Trigonal Ca2PtBi3 from first principles

This crystal was modelled from CaBi (P63/mmc; itself a constructed crystal) by replacing 33.3% of the Ca by Pt in an ordered pattern.

How was it computed?
We optimised the atoms and lattice with plane-wave PBEsol in our DFT code, keeping the symmetry. For comparison we relaxed it with the hybrid HSE06 (our DFT code).

Computing times, on virtual CPUs of a shared AMD EPYC server
Method | k-points | One run
PBEsol (our DFT code) | 5×5×5 | 66 s on 1 CPU
r2SCAN (our DFT code) | 5×5×5 | 72 s on 1 CPU
HSE06 (our DFT code) | 5×5×5 | 82 s on 8 CPUs
One run is the wall time to compute the 12-atom cell from scratch, at fixed geometry with those k-points, plus any analysis of its bands, orbitals and charges, which differs between methods.

An atom moved by 1.0 Å as the cell relaxed, so its bonds may not be those that it was built with. A machine-learned potential finds that this structure, once disturbed, distorts and gains at least 25 meV per atom. HSE06 tends to make a metal's bands too wide and its moments too large, so a GGA is often nearer to measurement. The density of states is a broadened average over interpolated bands, and can be 20% or more from the value at the Fermi level itself. A review of the runs doubts the formation energy, volume per atom, bulk modulus and density of states from r2SCAN (our DFT code), BEEF-vdW (VASP) and PET-OMat-S, as this method may have relaxed the cell to another structure than the given one.

What does the calculation predict?
Formation energy (eV/atom): PBEsol gives −0.453, HSE06 gives −0.505
Volume per atom (Å³): PBEsol gives 28.28, HSE06 gives 29.20
Bulk modulus (GPa): PBEsol gives 48
Density of states within 0.4 eV of E_F (states/eV per atom): PBEsol gives 0.47, HSE06 gives 0.36

It has no band gap in PBEsol. It has none in HSE06 either. BEEF-vdW in the program VASP disagrees on the volume per atom, giving 32.51 Å³. r2SCAN in our DFT code disagrees on the bulk modulus, giving 27 GPa.

What is known of its stability?
At 0 K, PBEsol finds no imaginary vibration at the zone centre, though the machine-learned potential PET-OMat-S finds it unstable against strain.

Where are the atoms?
The crystal is trigonal (R32). Its primitive cell in POSCAR format:
Ca2PtBi3
1.0
-2.2328 3.8674 6.549
-2.2328 -3.8674 6.549
4.4657 0 6.549
Pt Ca Bi
2 4 6
Direct
0.1352 0.4685 0.8019
0.6981 0.0315 0.3648
0.4167 0.75 0.0833
0.5082 0.25 0.9918
0.9167 0.6584 0.1749
0.3251 0.8416 0.5833
0.9928 0.0998 0.9372
0.2705 0.3262 0.4331
0.7665 0.6039 0.6595
0.0669 0.1738 0.2295
0.5628 0.4002 0.5072
0.8405 0.8961 0.7335